Relaxed structures: P63/mmc InGaO3(0001) on Fm-3m Rb2Te(111)

6 cells of InGaO3(0001) on 2 of Rb2Te(111), with [01-10] along [10-1]; the film is strained by +4.3% and +4.3% in the plane and −4.0% along its normal. The learned potential PET-MAD placed the film on the substrate, for up to three pairs of terminations. DFT then relaxed up to 6 Å on each side of the interface, with the rest of the substrate held and the rest of the film rigid, and the same atoms of each slab alone.

The interface (18 Ga, 18 In, 54 O, 16 Rb and 8 Te atoms), relaxed in r2SCAN+rVV10:
114
Lattice="6.0023 0 0 0 10.3962 0 0 0 50.4" pbc="T T F"
Rb 6 3.47 6.759
Rb 2.999 8.668 6.759
Te 6 0.005 7.941
Te 2.999 5.203 7.941
Rb 3.005 1.74 9.208
Rb 0.004 6.938 9.208
Rb 0 0 11.643
Rb 3.001 5.198 11.643
Te 3.001 1.733 12.868
Te 0 6.931 12.868
Rb 0 3.465 14.093
Rb 3.001 8.664 14.093
Rb 3.001 1.733 16.544
Rb 0 6.931 16.544
Te 0 3.465 17.769
Te 3.001 8.664 17.769
Rb 0 0 18.994
Rb 3.001 5.198 18.994
Rb 3.238 8.469 21.683
Rb 3.304 1.98 22.235
Te 0.301 10.388 22.567
Te 1.982 5.298 22.914
Rb 0.125 7.603 24.713
Rb 0.272 2.882 24.792
O 3.353 0.307 24.972
O 3.553 3.491 25.114
O 3.381 7.398 25.07
Ga 2.953 5.426 25.3
Ga 3.186 9.058 25.672
Ga 3.329 1.88 25.815
O 2.731 5.453 27.178
O 2.715 9.007 27.43
O 5.634 0.303 27.518
O 2.709 1.959 27.5
O 5.709 3.716 27.478
O 5.701 7.226 27.462
In 3.737 3.777 28.444
In 0.662 5.475 28.374
In 3.728 7.186 28.406
In 0.638 8.95 28.429
In 0.636 2.008 28.481
In 3.738 0.268 28.629
O 1.7 0.266 29.418
O 1.744 3.776 29.378
O 4.654 5.485 29.403
O 1.747 7.183 29.361
O 4.667 8.9 29.439
O 4.661 2.046 29.451
Ga 1.696 0.278 31.318
O 3.697 0.278 31.319
O 0.696 2.011 31.319
Ga 4.697 2.011 31.318
Ga 1.696 3.744 31.318
O 3.697 3.743 31.319
O 0.696 5.476 31.319
Ga 4.697 5.476 31.318
Ga 1.696 7.209 31.318
O 3.697 7.209 31.319
O 0.696 8.941 31.319
Ga 4.697 8.942 31.318
O 1.696 0.278 33.23
O 4.697 2.01 33.23
O 1.696 3.743 33.23
O 4.697 5.476 33.23
O 1.696 7.208 33.23
O 4.697 8.941 33.23
In 3.698 0.277 34.205
In 0.697 2.01 34.205
In 3.698 3.743 34.205
In 0.697 5.475 34.205
In 3.698 7.208 34.205
In 0.697 8.941 34.205
O 5.699 0.275 35.182
O 2.698 2.008 35.182
O 5.699 3.741 35.182
O 2.698 5.473 35.182
O 5.699 7.206 35.182
O 2.698 8.939 35.182
O 3.698 0.276 37.094
Ga 5.698 0.277 37.094
O 0.697 2.009 37.094
Ga 2.697 2.01 37.094
O 3.698 3.741 37.094
Ga 5.698 3.742 37.094
O 0.697 5.474 37.094
Ga 2.697 5.475 37.094
O 3.698 7.207 37.094
Ga 5.698 7.208 37.094
O 0.697 8.94 37.094
Ga 2.697 8.94 37.094
O 5.74 0.277 38.976
O 2.661 2.008 39.036
O 5.74 3.743 38.976
O 2.661 5.473 39.036
O 5.74 7.208 38.976
O 2.661 8.939 39.036
In 0.653 2.01 39.91
In 0.653 5.475 39.91
In 0.653 8.941 39.91
In 3.762 0.278 40.022
In 3.762 3.743 40.022
In 3.762 7.208 40.022
O 4.726 2.011 40.91
O 4.726 5.476 40.91
O 4.726 8.941 40.91
O 1.655 0.278 41.051
O 1.655 3.744 41.051
O 1.655 7.209 41.051
Ga 1.411 0.277 42.85
Ga 1.411 3.742 42.85
Ga 1.411 7.208 42.85
O 1.361 2.009 43.48
O 1.361 5.474 43.48
O 1.361 8.94 43.48

The strained slab of P63/mmc InGaO3(0001) alone (18 Ga, 18 In and 54 O atoms), relaxed in r2SCAN+rVV10:
90
Lattice="6.0023 0 0 0 10.3962 0 0 0 32" pbc="T T F"
O 3.015 0.265 6.751
O 3.015 3.731 6.751
O 3.015 7.196 6.751
Ga 2.971 1.998 7.373
Ga 2.971 5.463 7.373
Ga 2.971 8.929 7.373
O 2.734 1.999 9.165
O 2.734 5.464 9.165
O 2.734 8.93 9.165
O 5.664 0.267 9.297
O 5.664 3.732 9.297
O 5.664 7.197 9.297
In 0.626 1.999 10.194
In 0.626 5.465 10.194
In 0.626 8.93 10.194
In 3.737 0.267 10.305
In 3.737 3.732 10.305
In 3.737 7.197 10.305
O 1.73 0.267 11.176
O 4.652 1.999 11.236
O 1.73 3.732 11.176
O 4.652 5.465 11.236
O 1.73 7.197 11.176
O 4.652 8.93 11.236
Ga 1.694 0.267 13.114
O 3.695 0.267 13.114
O 0.694 2 13.114
Ga 4.696 2 13.114
Ga 1.694 3.733 13.114
O 3.695 3.732 13.114
O 0.694 5.465 13.114
Ga 4.696 5.465 13.114
Ga 1.694 7.198 13.114
O 3.695 7.198 13.114
O 0.694 8.93 13.114
Ga 4.696 8.931 13.114
O 1.695 0.267 15.026
O 4.696 1.999 15.026
O 1.695 3.732 15.026
O 4.696 5.465 15.026
O 1.695 7.197 15.026
O 4.696 8.93 15.026
In 3.697 0.266 16.001
In 0.695 1.999 16.001
In 3.697 3.732 16.001
In 0.695 5.464 16.001
In 3.697 7.197 16.001
In 0.695 8.93 16.001
O 5.698 0.264 16.978
O 2.697 1.997 16.978
O 5.698 3.73 16.978
O 2.697 5.463 16.978
O 5.698 7.195 16.978
O 2.697 8.928 16.978
O 3.696 0.265 18.89
Ga 5.697 0.266 18.89
O 0.695 1.998 18.89
Ga 2.696 1.999 18.89
O 3.696 3.731 18.89
Ga 5.697 3.731 18.89
O 0.695 5.463 18.89
Ga 2.696 5.464 18.89
O 3.696 7.196 18.89
Ga 5.697 7.197 18.89
O 0.695 8.929 18.89
Ga 2.696 8.929 18.89
O 5.738 0.266 20.771
O 2.659 1.997 20.832
O 5.738 3.732 20.771
O 2.659 5.463 20.832
O 5.738 7.197 20.771
O 2.659 8.928 20.832
In 0.652 1.999 21.706
In 0.652 5.464 21.706
In 0.652 8.93 21.706
In 3.761 0.267 21.817
In 3.761 3.732 21.817
In 3.761 7.197 21.817
O 4.724 2 22.705
O 4.724 5.465 22.705
O 4.724 8.93 22.705
O 1.654 0.267 22.847
O 1.654 3.733 22.847
O 1.654 7.198 22.847
Ga 1.41 0.266 24.645
Ga 1.41 3.731 24.645
Ga 1.41 7.197 24.645
O 1.36 1.998 25.276
O 1.36 5.463 25.276
O 1.36 8.928 25.276
